Relaxed structures from a DFT study of Cu at the coincidence interface of Rh(111) with β-Si3N4(0001)

They can include metastable forms and reference structures, such as a clean host or a free molecule. Learned potentials proposed many of the starting structures, and made any amorphous part.

A periodic cell (CuN96Rh124Si72), relaxed in r2SCAN with the first 67 atoms held:
293
Lattice="13.4368 0 0 -6.7184 11.6366 0 0 0 22.7301" pbc="T T T"
Rh 10.272 2.327 1.402
Rh 6.217 4.758 1.366
Rh -0.51 6.887 1.366
Rh 3.595 9.337 1.402
Rh -5.709 11.634 1.366
Rh -0.433 11.614 1.402
Rh -0.466 2.345 1.535
Rh 4.921 2.306 1.535
Rh 8.904 4.659 1.485
Rh 2.261 6.991 1.535
Rh -1.768 9.264 1.485
Rh 6.298 9.356 1.485
Rh 11.728 0.051 1.618
Rh 7.529 2.377 1.618
Rh 0.896 9.215 1.618
Rh 3.647 0.031 1.661
Rh 8.957 0.002 1.681
Rh 2.267 2.318 1.717
Rh -1.8 4.586 1.661
Rh 0.871 4.637 1.717
Rh 3.578 4.687 1.717
Rh -3.114 6.835 1.651
Rh 4.869 7.025 1.661
Rh 7.474 7.039 1.651
Rh -4.362 9.404 1.651
N 11.208 1.064 20.898
N 2.041 1.397 20.892
N 6.912 1.42 20.898
N 4.489 4.951 20.892
N 0.186 5.294 20.892
N 8.804 5.269 20.897
N -2.246 8.872 20.897
N 6.876 9.138 20.897
N 2.033 9.158 20.898
Si 5.164 1.6 20.961
Si -1.199 2.488 20.961
Si 9.484 3.67 20.998
Si -1.53 5.523 21.014
Si 5.545 6.323 21.014
Si 2.751 7.554 20.961
Si 5.152 9.348 20.998
Si -1.201 10.26 20.998
Si -4.018 11.432 21.014
N -2.229 3.908 21.07
N 4.496 7.736 21.07
N -2.269 11.634 21.07
N 2.239 3.881 22.198
N 8.957 0.002 22.286
Si 10.708 0.246 22.33
Si 7.87 1.396 22.33
Si 1.521 2.25 22.301
N -0.155 2.424 22.279
N 4.697 2.535 22.279
Si 4.01 4.075 22.301
Si 1.185 5.318 22.301
N 2.175 6.682 22.279
N -4.48 7.76 22.282
Si 1.574 10 22.33
N 9.006 2.753 22.417
Si 8.342 6.039 22.371
N 6.59 6.101 22.415
N -1.86 6.539 22.415
Si -2.683 8.087 22.371
Si 7.775 9.152 22.371
N 4.597 10.22 22.417
N -0.169 10.305 22.417
N -4.733 10.638 22.415
Rh 6.287 1.53 3.694
Rh 11.617 1.548 3.692
Rh 8.927 6.183 3.75
Rh -3.102 8.518 3.748
Rh 2.25 8.556 3.694
Rh 7.61 8.57 3.749
Rh 0.883 1.53 3.764
Rh 3.628 1.552 3.827
Rh 8.955 1.56 3.801
Rh -0.471 3.836 3.828
Rh 4.95 3.876 3.763
Rh 7.604 3.885 3.809
Rh 10.297 3.856 3.804
Rh -1.781 6.191 3.793
Rh 0.882 6.225 3.763
Rh 3.559 6.243 3.826
Rh 6.253 6.2 3.794
Rh -0.451 8.519 3.808
Rh 4.911 8.549 3.795
Rh -4.474 10.877 3.792
Rh -1.769 10.866 3.809
Rh 0.885 10.851 3.8
Rh 3.593 10.857 3.802
Rh 6.279 10.862 3.815
Rh 2.239 3.882 3.883
Rh 8.958 7.755 5.881
Rh 2.225 0.786 5.954
Rh 4.957 0.783 5.992
Rh 7.622 0.782 5.963
Rh 10.308 0.759 5.962
Rh 12.973 0.779 5.984
Rh 0.874 3.101 6.017
Rh 3.593 3.079 6.015
Rh 6.277 3.083 5.985
Rh 8.966 3.108 5.995
Rh 11.64 3.07 5.993
Rh -0.43 5.436 5.955
Rh 4.925 5.406 5.954
Rh 7.605 5.423 5.965
Rh 10.295 5.428 5.965
Rh 2.254 5.45 6.023
Rh -1.783 7.749 5.968
Rh 0.906 7.766 5.981
Rh 3.562 7.771 5.985
Rh 6.274 7.76 5.96
Rh -5.817 10.092 5.97
Rh -3.13 10.076 5.967
Rh -0.455 10.081 5.999
Rh 2.224 10.075 5.963
Rh 4.937 10.075 5.988
Rh 0.871 0.004 8.136
Rh 3.555 0.024 8.096
Rh 6.273 4.622 8.137
Rh -1.752 4.66 8.099
Rh 4.918 6.938 8.095
Rh -3.176 7 8.129
Rh -0.424 6.995 8.139
Rh 7.651 6.999 8.128
Rh -4.478 9.26 8.131
Rh 3.558 9.29 8.143
Rh 6.284 0.032 8.173
Rh 2.228 2.322 8.17
Rh 10.335 2.295 8.165
Rh 7.655 2.362 8.198
Rh 3.594 4.64 8.169
Rh 0.901 4.662 8.166
Rh 8.993 4.664 8.181
Rh -1.818 9.327 8.181
Rh 0.86 9.308 8.223
Rh 6.269 9.264 8.18
Rh 2.241 11.623 8.152
Rh 4.941 11.568 8.213
Rh -0.431 2.314 8.273
Rh 4.924 2.337 8.275
Rh 2.232 6.974 8.281
Rh 6.333 6.196 10.183
Rh -1.831 6.258 10.181
Rh -4.513 10.804 10.18
Rh 9.005 1.544 10.34
Rh 10.468 3.836 10.296
Rh 2.235 3.877 10.299
Rh 4.799 8.382 10.271
Rh 3.562 10.779 10.348
Rh -1.849 11.019 10.295
Rh 11.636 1.387 10.375
Rh 6.403 1.611 10.37
Rh -0.536 8.559 10.432
Cu 2.073 8.586 10.355
Rh 0.855 10.884 10.36
Rh 0.931 1.459 10.513
Rh 3.543 1.703 10.513
Rh -0.307 3.806 10.512
Rh 4.986 3.935 10.526
Rh 7.685 3.91 10.461
Rh 3.456 6.106 10.513
Rh 0.793 6.194 10.483
Rh 8.985 6.199 10.453
Rh 7.605 8.49 10.47
Rh -3.163 8.554 10.474
Rh 6.272 10.763 10.467
N 2.077 1.373 12.28
Si 9.306 3.693 12.329
N 4.485 5.003 12.277
N 0.137 5.279 12.277
N 8.626 5.276 12.283
Si -1.584 5.559 12.315
Si 5.582 6.362 12.311
Si 2.801 7.527 12.334
N -2.175 8.722 12.288
N 2.133 9.105 12.308
N 6.955 9.286 12.276
Si 5.237 9.496 12.313
Si -1.138 10.1 12.322
Si -4.026 11.374 12.313
N 11.23 1.219 12.396
N 6.762 1.371 12.395
Si 5.073 1.566 12.369
Si -1.194 2.584 12.373
N 11.073 3.952 12.383
N 4.573 7.84 12.369
N -2.246 11.504 12.382
N 8.953 0.004 13.61
N 2.233 3.892 13.586
Si 1.58 10.006 13.649
Si 10.692 0.248 13.678
Si 7.872 1.388 13.678
Si 1.557 2.288 13.678
Si 3.96 4.098 13.676
Si 1.188 5.285 13.669
Si 8.222 6.172 13.705
N 2.24 6.686 13.749
N 8.947 7.763 13.656
Si -2.749 7.929 13.711
Si 7.932 9.187 13.704
N -0.173 10.149 13.746
N -0.176 2.513 13.773
N 4.625 2.481 13.772
N 8.872 2.831 13.755
N -2.044 6.352 13.782
N 6.504 6.357 13.776
N 4.723 10.297 13.751
N -4.489 10.583 13.78
N 2.007 1.424 15.149
N 4.479 4.917 15.149
N 0.22 5.319 15.146
N 4.487 0.002 15.15
N 11.195 1.048 15.169
N 6.929 1.422 15.169
Si 5.188 1.617 15.185
Si -1.203 2.458 15.187
Si 9.429 3.691 15.175
N 11.187 3.874 15.154
N 8.716 5.301 15.157
Si -1.533 5.482 15.192
Si 5.501 6.351 15.191
Si 2.72 7.579 15.174
N 4.469 7.774 15.15
N -2.237 8.79 15.16
N 2.021 9.183 15.152
N 6.937 9.195 15.158
Si 5.188 9.386 15.172
Si -1.193 10.208 15.17
Si -3.983 11.457 15.191
N 8.955 0.004 16.588
Si 10.701 0.196 16.599
Si 7.915 1.42 16.598
Si 1.528 2.273 16.594
N -0.223 2.447 16.622
N 4.71 2.471 16.621
N 8.937 2.855 16.624
N 2.236 3.884 16.578
Si 3.985 4.075 16.594
Si 1.196 5.304 16.59
Si 8.243 6.152 16.603
N -2.009 6.345 16.633
N 6.49 6.328 16.63
N 2.223 6.734 16.612
N 8.954 7.762 16.6
Si -2.734 7.951 16.605
Si 7.915 9.181 16.602
Si 1.531 10.032 16.588
N -0.223 10.198 16.619
N 4.713 10.23 16.623
N -4.493 10.613 16.631
N 11.21 1.029 18.046
N 2 1.412 18.039
N 6.94 1.442 18.046
N 4.495 4.911 18.04
N 0.217 5.325 18.038
N 8.72 5.293 18.047
N -2.226 8.791 18.048
N 1.999 9.175 18.038
N 6.935 9.199 18.047
N 4.476 0.001 18.084
Si 5.186 1.611 18.062
Si -1.204 2.463 18.063
Si 9.448 3.691 18.073
N -2.243 3.884 18.086
Si -1.535 5.496 18.085
Si 5.521 6.342 18.084
Si 2.729 7.572 18.057
N 4.479 7.76 18.084
Si 5.184 9.37 18.071
Si -1.201 10.222 18.07
Si -3.992 11.444 18.084
N 8.957 0.002 19.508
Si 10.705 0.185 19.48
Si 7.924 1.425 19.48
Si 1.523 2.27 19.476
N -0.227 2.454 19.494
N 4.707 2.461 19.494
N 8.96 2.846 19.523
N 2.238 3.882 19.489
Si 3.991 4.068 19.476
Si 1.2 5.308 19.474
Si 8.257 6.147 19.492
N 6.507 6.32 19.532
N -2.008 6.359 19.533
N 2.233 6.731 19.491
N -4.481 7.76 19.512
Si -2.733 7.961 19.492
Si 7.908 9.173 19.491
Si 1.522 10.032 19.477
N -0.226 10.22 19.522
N 4.698 10.213 19.523
N -4.503 10.602 19.532

A slab (CuN96Rh124Si72), relaxed in r2SCAN with the first 67 atoms held:
293
Lattice="13.4368 0 0 -6.7184 11.6366 0 0 0 34" pbc="T T F"
N 11.208 1.063 15.329
N 2.041 1.396 15.323
N 6.912 1.42 15.329
N 4.489 4.951 15.323
N 0.187 5.293 15.323
N 8.804 5.268 15.328
N -2.246 8.872 15.328
N 6.876 9.137 15.328
N 2.033 9.157 15.329
Si 5.164 1.599 15.392
Si -1.199 2.487 15.392
Si 9.484 3.669 15.429
Si -1.53 5.523 15.445
Si 5.546 6.323 15.445
Si 2.751 7.554 15.392
Si 5.152 9.348 15.429
Si -1.201 10.26 15.429
Si -4.018 11.432 15.445
N -2.229 3.907 15.501
N 4.496 7.736 15.501
N -2.269 11.634 15.501
N 2.239 3.88 16.629
N 8.957 0.001 16.717
Si 1.521 2.249 16.732
N -0.155 2.424 16.71
N 4.697 2.535 16.71
Si 4.01 4.074 16.732
Si 1.185 5.317 16.732
N 2.175 6.682 16.71
N -4.48 7.759 16.713
Si 10.708 0.245 16.761
Si 7.87 1.396 16.761
N 9.006 2.753 16.848
Si 8.342 6.039 16.802
N 6.59 6.101 16.846
N -1.86 6.539 16.846
Si -2.683 8.087 16.802
Si 7.775 9.151 16.802
Si 1.574 9.999 16.761
N 4.597 10.22 16.848
N -0.169 10.304 16.848
N -4.733 10.638 16.846
Rh 6.217 4.757 18.527
Rh -0.51 6.887 18.527
Rh -5.709 11.633 18.527
Rh 10.272 2.327 18.563
Rh 8.904 4.658 18.646
Rh -1.767 9.263 18.646
Rh 3.595 9.336 18.563
Rh 6.298 9.356 18.646
Rh -0.433 11.614 18.563
Rh -0.466 2.344 18.696
Rh 4.921 2.306 18.696
Rh 2.261 6.99 18.696
Rh 3.647 0.03 18.823
Rh 8.957 0.001 18.842
Rh 11.728 0.05 18.779
Rh 7.529 2.376 18.779
Rh -1.799 4.586 18.823
Rh -3.114 6.835 18.813
Rh 4.869 7.025 18.823
Rh 7.474 7.038 18.813
Rh 0.896 9.214 18.779
Rh -4.362 9.404 18.813
Rh 2.267 2.317 18.878
Rh 0.871 4.637 18.878
Rh 3.578 4.686 18.878
N 4.478 -0.001 6.502
N 11.195 3.881 6.502
N 4.48 7.76 6.502
N 11.188 1.04 6.701
N 2.023 1.425 6.703
N 6.942 1.414 6.701
N 4.473 4.921 6.703
N 0.22 5.294 6.703
N 8.74 5.308 6.708
N -2.248 8.797 6.708
N 2.022 9.186 6.701
N 6.943 9.172 6.708
Si 5.36 1.446 6.944
Si 12.006 2.394 6.944
Si 2.786 7.801 6.944
Si 2.787 0.04 6.952
Si 9.504 3.922 6.951
Si -1.36 5.326 6.952
Si 5.29 6.275 6.952
Si 5.361 9.204 6.951
Si -1.43 10.151 6.951
N 8.957 0.001 8.094
Si 10.697 0.184 8.064
Si 7.928 1.417 8.064
Si 1.528 2.28 8.065
N 2.239 3.88 8.095
Si 3.98 4.064 8.065
Si 1.209 5.296 8.065
Si 8.245 6.16 8.071
N -4.48 7.759 8.102
Si -2.739 7.942 8.071
Si 7.928 9.175 8.071
Si 1.527 10.039 8.064
N 4.666 2.42 8.159
N -0.239 2.508 8.159
N 9.007 2.833 8.167
N -2.054 6.299 8.17
N 6.48 6.388 8.17
N 2.289 6.712 8.159
N 4.666 10.179 8.167
N -0.239 10.266 8.167
N -4.429 10.59 8.17
N 4.478 0.001 9.572
N 11.225 0.995 9.583
N 1.965 1.418 9.585
N 6.963 1.469 9.583
Si 5.214 1.614 9.627
Si -1.211 2.437 9.628
Si 9.432 3.711 9.637
N -2.241 3.88 9.572
N 4.508 4.875 9.585
N 0.243 5.348 9.585
N 8.683 5.298 9.59
Si -1.506 5.494 9.64
Si 5.508 6.316 9.64
Si 2.713 7.59 9.627
N 4.479 7.759 9.572
N -2.211 8.753 9.59
N 1.965 9.177 9.583
N 6.963 9.226 9.591
Si 5.214 9.372 9.637
Si -1.211 10.194 9.637
Si -4.005 11.467 9.64
N 8.957 0.001 11.034
Si 10.702 0.186 11.025
Si 7.925 1.42 11.025
Si 1.527 2.274 11.026
N 2.239 3.88 11.037
Si 3.985 4.067 11.026
Si 1.204 5.299 11.026
Si 8.246 6.154 11.033
N -4.479 7.759 11.044
Si -2.734 7.946 11.033
Si 7.923 9.177 11.033
Si 1.526 10.035 11.025
N -0.227 2.454 11.051
N 4.707 2.458 11.051
N 8.956 2.85 11.064
N -2.012 6.339 11.068
N 6.493 6.332 11.068
N 2.236 6.729 11.051
N -0.228 10.212 11.064
N 4.707 10.215 11.064
N -4.483 10.606 11.068
N 4.475 -0.001 12.518
N 11.213 1.024 12.472
N 1.995 1.408 12.473
N 6.943 1.444 12.472
Si 5.189 1.607 12.495
Si -1.205 2.461 12.495
Si 9.451 3.693 12.513
N -2.24 3.884 12.518
N 4.501 4.905 12.473
N 0.22 5.327 12.473
N 8.72 5.291 12.48
Si -1.53 5.494 12.521
Si 5.521 6.337 12.521
Si 2.732 7.572 12.495
N 4.481 7.757 12.518
N -2.223 8.787 12.48
N 1.997 9.172 12.472
N 6.939 9.199 12.48
Si 5.189 9.364 12.513
Si -1.205 10.22 12.513
Si -3.993 11.446 12.521
N 8.957 0.001 13.941
Si 10.706 0.185 13.911
Si 7.924 1.424 13.911
Si 1.523 2.269 13.908
N -0.227 2.453 13.924
N 4.707 2.458 13.925
N 2.239 3.88 13.927
Si 3.992 4.066 13.908
Si 1.202 5.305 13.908
Si 8.258 6.146 13.924
N 2.235 6.729 13.924
N -4.48 7.759 13.948
Si -2.733 7.96 13.924
Si 7.91 9.171 13.924
Si 1.524 10.032 13.911
N 8.962 2.843 13.956
N 6.509 6.32 13.964
N -2.009 6.358 13.964
N -0.225 10.221 13.956
N 4.698 10.213 13.956
N -4.502 10.599 13.964
Rh 6.285 1.526 20.849
Rh 2.249 8.554 20.848
Rh 0.889 1.525 20.923
Rh 11.615 1.54 20.854
Rh 4.947 3.885 20.921
Rh 0.877 6.218 20.93
Rh 8.921 6.184 20.914
Rh -3.104 8.507 20.912
Rh 4.915 8.553 20.947
Rh 7.617 8.568 20.913
Rh 3.634 1.537 20.984
Rh 8.951 1.554 20.957
Rh -0.479 3.836 20.979
Rh 2.238 3.871 21.033
Rh 7.598 3.889 20.963
Rh 10.286 3.852 20.95
Rh -1.787 6.182 20.962
Rh 3.565 6.248 20.979
Rh 6.25 6.204 20.963
Rh -0.455 8.507 20.961
Rh 0.888 10.848 20.96
Rh -4.468 10.872 20.962
Rh -1.766 10.852 20.95
Rh 3.592 10.854 20.958
Rh 6.293 10.862 20.964
Rh -0.441 0.769 23.134
Rh 4.94 0.773 23.137
Rh 7.615 0.772 23.129
Rh 10.308 0.769 23.12
Rh 6.265 3.102 23.132
Rh 8.946 3.101 23.142
Rh 11.635 3.083 23.145
Rh 4.92 5.426 23.149
Rh 10.288 5.414 23.131
Rh 0.89 7.744 23.129
Rh 3.571 7.766 23.139
Rh 6.268 7.767 23.128
Rh 8.957 7.75 23.092
Rh -3.121 10.073 23.128
Rh -0.45 10.067 23.146
Rh 2.232 10.078 23.128
Rh 4.935 10.085 23.143
Rh 2.242 0.771 23.15
Rh 0.885 3.098 23.168
Rh 3.585 3.09 23.168
Rh -0.451 5.418 23.151
Rh 2.244 5.432 23.167
Rh 7.594 5.433 23.151
Rh -1.79 7.733 23.151
Rh -5.807 10.089 23.154
Rh -0.46 2.315 25.314
Rh 2.24 2.318 25.34
Rh 4.933 2.309 25.312
Rh 7.609 2.309 25.328
Rh 10.292 2.311 25.304
Rh -1.799 4.641 25.323
Rh 0.893 4.646 25.339
Rh 3.578 4.647 25.336
Rh 6.266 4.64 25.32
Rh 8.952 4.645 25.316
Rh -3.143 6.971 25.296
Rh -0.441 6.978 25.324
Rh 2.236 6.987 25.311
Rh 4.922 6.983 25.321
Rh 7.613 6.983 25.296
Rh -4.472 9.297 25.297
Rh -1.789 9.3 25.321
Rh 0.899 9.315 25.327
Rh 3.578 9.309 25.305
Rh 6.269 9.304 25.316
Rh -5.829 11.633 25.321
Rh -3.127 11.626 25.323
Rh -0.435 11.62 25.31
Rh 2.23 11.622 25.31
Rh 4.918 11.633 25.322
Rh 0.893 1.547 27.476
Rh 3.586 1.539 27.479
Rh 6.269 1.537 27.466
Rh 8.953 1.539 27.462
Rh 11.637 1.545 27.471
Rh -0.455 3.87 27.481
Rh 2.235 3.873 27.492
Rh 4.927 3.871 27.473
Rh 7.61 3.874 27.477
Rh 10.295 3.872 27.472
Rh -1.792 6.203 27.459
Rh 0.894 6.207 27.473
Rh 3.581 6.208 27.477
Rh 6.272 6.199 27.457
Rh 8.952 6.203 27.457
Rh -3.141 8.526 27.461
Rh -0.456 8.531 27.471
Rh 2.246 8.537 27.465
Rh 4.926 8.53 27.475
Rh 7.615 8.524 27.459
Rh -4.486 10.855 27.461
Rh -1.794 10.851 27.469
Cu 0.895 10.857 27.512
Rh 3.578 10.855 27.463
Rh 6.27 10.856 27.476

A slab (CuN96Rh124Si72), relaxed in r2SCAN with the first 67 atoms held:
293
Lattice="13.4368 0 0 -6.7184 11.6366 0 0 0 34" pbc="T T F"
N 11.208 1.063 15.329
N 2.041 1.396 15.323
N 6.912 1.42 15.329
N 4.489 4.951 15.323
N 0.187 5.293 15.323
N 8.804 5.268 15.328
N -2.246 8.872 15.328
N 6.876 9.137 15.328
N 2.033 9.157 15.329
Si 5.164 1.599 15.392
Si -1.199 2.487 15.392
Si 9.484 3.669 15.429
Si -1.53 5.523 15.445
Si 5.546 6.323 15.445
Si 2.751 7.554 15.392
Si 5.152 9.348 15.429
Si -1.201 10.26 15.429
Si -4.018 11.432 15.445
N -2.229 3.907 15.501
N 4.496 7.736 15.501
N -2.269 11.634 15.501
N 2.239 3.88 16.629
N 8.957 0.001 16.717
Si 1.521 2.249 16.732
N -0.155 2.424 16.71
N 4.697 2.535 16.71
Si 4.01 4.074 16.732
Si 1.185 5.317 16.732
N 2.175 6.682 16.71
N -4.48 7.759 16.713
Si 10.708 0.245 16.761
Si 7.87 1.396 16.761
N 9.006 2.753 16.848
Si 8.342 6.039 16.802
N 6.59 6.101 16.846
N -1.86 6.539 16.846
Si -2.683 8.087 16.802
Si 7.775 9.151 16.802
Si 1.574 9.999 16.761
N 4.597 10.22 16.848
N -0.169 10.304 16.848
N -4.733 10.638 16.846
Rh 6.217 4.757 18.527
Rh -0.51 6.887 18.527
Rh -5.709 11.633 18.527
Rh 10.272 2.327 18.563
Rh 8.904 4.658 18.646
Rh -1.767 9.263 18.646
Rh 3.595 9.336 18.563
Rh 6.298 9.356 18.646
Rh -0.433 11.614 18.563
Rh -0.466 2.344 18.696
Rh 4.921 2.306 18.696
Rh 2.261 6.99 18.696
Rh 3.647 0.03 18.823
Rh 8.957 0.001 18.842
Rh 11.728 0.05 18.779
Rh 7.529 2.376 18.779
Rh -1.799 4.586 18.823
Rh -3.114 6.835 18.813
Rh 4.869 7.025 18.823
Rh 7.474 7.038 18.813
Rh 0.896 9.214 18.779
Rh -4.362 9.404 18.813
Rh 2.267 2.317 18.878
Rh 0.871 4.637 18.878
Rh 3.578 4.686 18.878
N 4.478 -0.001 6.501
N -2.242 3.881 6.501
N 4.48 7.76 6.501
N 11.188 1.04 6.701
N 2.023 1.425 6.703
N 6.942 1.414 6.701
N 4.473 4.921 6.703
N 0.22 5.294 6.703
N 8.74 5.308 6.707
N -2.248 8.797 6.708
N 2.022 9.187 6.701
N 6.943 9.172 6.708
Si 5.361 1.446 6.943
Si 12.006 2.394 6.943
Si 2.786 7.801 6.943
Si 2.787 0.041 6.951
Si 9.503 3.922 6.95
Si -1.36 5.325 6.951
Si 5.29 6.274 6.951
Si 5.361 9.204 6.95
Si -1.43 10.15 6.95
N 8.957 0.001 8.095
Si 10.698 0.184 8.064
Si 7.929 1.417 8.064
Si 1.528 2.28 8.065
N 2.239 3.88 8.096
Si 3.98 4.064 8.065
Si 1.209 5.296 8.065
Si 8.245 6.16 8.071
N -4.48 7.759 8.103
Si -2.739 7.942 8.071
Si 7.929 9.175 8.071
Si 1.527 10.039 8.064
N 4.666 2.42 8.159
N -0.239 2.508 8.159
N 9.008 2.833 8.166
N -2.054 6.299 8.169
N 6.48 6.388 8.169
N 2.29 6.712 8.159
N 4.666 10.178 8.166
N -0.239 10.266 8.166
N -4.428 10.59 8.169
N 4.478 0.001 9.572
N 11.226 0.994 9.583
N 1.965 1.417 9.584
N 6.963 1.469 9.583
Si 5.214 1.614 9.627
Si -1.211 2.437 9.627
Si 9.432 3.711 9.636
N -2.241 3.88 9.572
N 4.508 4.875 9.584
N 0.243 5.348 9.584
N 8.683 5.297 9.59
Si -1.506 5.494 9.639
Si 5.509 6.316 9.639
Si 2.714 7.59 9.627
N 4.479 7.759 9.572
N -2.211 8.752 9.59
N 1.964 9.177 9.583
N 6.962 9.227 9.59
Si 5.214 9.372 9.636
Si -1.211 10.194 9.636
Si -4.005 11.467 9.639
N 8.957 0.001 11.034
Si 10.702 0.186 11.025
Si 7.925 1.42 11.024
Si 1.527 2.274 11.025
N 2.239 3.88 11.037
Si 3.985 4.066 11.025
Si 1.204 5.3 11.025
Si 8.246 6.154 11.033
N -4.48 7.759 11.044
Si -2.735 7.946 11.033
Si 7.923 9.177 11.033
Si 1.526 10.035 11.025
N -0.227 2.454 11.05
N 4.707 2.458 11.05
N 8.956 2.85 11.063
N -2.012 6.338 11.067
N 6.493 6.333 11.067
N 2.237 6.729 11.05
N -0.227 10.213 11.064
N 4.706 10.215 11.064
N -4.483 10.606 11.067
N 4.475 -0.001 12.518
N 11.214 1.024 12.472
N 1.995 1.408 12.472
N 6.943 1.444 12.472
Si 5.189 1.607 12.495
Si -1.205 2.462 12.495
Si 9.451 3.693 12.513
N -2.24 3.884 12.518
N 4.502 4.904 12.472
N 0.22 5.327 12.472
N 8.719 5.291 12.48
Si -1.53 5.494 12.521
Si 5.521 6.337 12.521
Si 2.732 7.572 12.495
N 4.481 7.757 12.518
N -2.224 8.787 12.48
N 1.996 9.172 12.472
N 6.939 9.199 12.48
Si 5.189 9.364 12.513
Si -1.205 10.22 12.513
Si -3.993 11.446 12.521
N 8.957 0.001 13.94
Si 10.706 0.185 13.911
Si 7.924 1.424 13.911
Si 1.523 2.269 13.908
N -0.227 2.453 13.924
N 4.707 2.458 13.924
N 2.239 3.88 13.927
Si 3.992 4.066 13.908
Si 1.202 5.305 13.908
Si 8.258 6.146 13.924
N 2.236 6.729 13.924
N -4.48 7.759 13.948
Si -2.733 7.96 13.924
Si 7.91 9.171 13.924
Si 1.524 10.032 13.911
N 8.962 2.843 13.956
N 6.509 6.32 13.964
N -2.009 6.358 13.964
N -0.225 10.221 13.956
N 4.698 10.213 13.956
N -4.502 10.599 13.964
Rh 11.616 1.546 20.845
Rh 2.25 8.556 20.85
Rh 0.886 1.527 20.926
Rh 6.287 1.527 20.853
Rh 4.947 3.884 20.922
Rh 0.878 6.217 20.922
Rh 8.921 6.184 20.911
Rh -3.103 8.505 20.914
Rh 4.916 8.555 20.949
Rh 7.618 8.571 20.912
Rh 3.63 1.538 20.979
Rh 8.953 1.557 20.956
Rh -0.481 3.838 20.976
Rh 2.239 3.872 21.033
Rh 7.599 3.892 20.961
Rh 10.285 3.853 20.952
Rh -1.785 6.182 20.96
Rh 3.565 6.25 20.979
Rh 6.249 6.205 20.964
Rh -0.452 8.508 20.965
Rh 0.889 10.848 20.958
Rh -4.466 10.876 20.963
Rh -1.768 10.856 20.951
Rh 3.593 10.857 20.96
Rh 6.291 10.862 20.967
Rh -0.443 0.772 23.134
Rh 2.239 0.776 23.142
Rh 4.948 0.773 23.136
Rh 7.619 0.775 23.13
Rh 10.303 0.768 23.125
Rh 6.267 3.105 23.135
Rh 8.945 3.104 23.142
Rh 11.638 3.083 23.141
Rh -0.449 5.42 23.146
Rh 4.92 5.426 23.148
Rh 10.289 5.419 23.129
Rh 0.889 7.748 23.133
Rh 3.574 7.767 23.14
Rh 6.269 7.77 23.128
Rh 8.957 7.752 23.093
Rh -3.121 10.07 23.123
Rh -0.456 10.071 23.148
Rh 2.232 10.079 23.129
Rh 4.94 10.086 23.145
Rh 0.886 3.1 23.168
Rh 3.585 3.081 23.172
Rh 2.245 5.432 23.165
Rh 7.595 5.436 23.15
Rh -1.789 7.733 23.152
Rh -5.798 10.096 23.157
Rh 0.9 0.002 25.322
Rh 11.635 -0.001 25.324
Rh -0.461 2.319 25.306
Rh 2.244 2.311 25.339
Rh 4.931 2.304 25.313
Rh 7.613 2.317 25.316
Rh 10.294 2.321 25.302
Rh -1.801 4.644 25.32
Rh 3.58 4.648 25.338
Rh 6.269 4.648 25.322
Rh 8.955 4.648 25.315
Rh 0.891 4.652 25.337
Rh -3.145 6.972 25.292
Rh -0.44 6.973 25.323
Rh 2.243 6.987 25.31
Rh 4.923 6.984 25.324
Rh 7.611 6.983 25.297
Rh -4.466 9.309 25.301
Rh -1.794 9.309 25.32
Rh 0.9 9.306 25.326
Rh 3.585 9.309 25.305
Rh 6.274 9.308 25.322
Cu -3.13 11.628 25.276
Rh -0.449 11.63 25.304
Rh 2.245 11.63 25.312
Rh 3.587 1.53 27.447
Rh -3.138 8.533 27.448
Rh -4.473 10.867 27.43
Rh -1.806 10.865 27.437
Rh 0.896 1.548 27.465
Rh 6.269 1.544 27.461
Rh 8.953 1.547 27.468
Rh 11.64 1.553 27.47
Rh -0.456 3.874 27.479
Rh 2.236 3.875 27.489
Rh 4.928 3.873 27.472
Rh 7.612 3.877 27.475
Rh 10.299 3.878 27.474
Rh -1.792 6.206 27.458
Rh 0.898 6.206 27.476
Rh 3.585 6.205 27.479
Rh 6.27 6.203 27.462
Rh 8.956 6.206 27.458
Rh -0.451 8.53 27.475
Rh 2.239 8.535 27.471
Rh 4.93 8.534 27.476
Rh 7.62 8.528 27.459
Rh 0.899 10.861 27.467
Rh 3.581 10.861 27.475
Rh 6.271 10.863 27.473
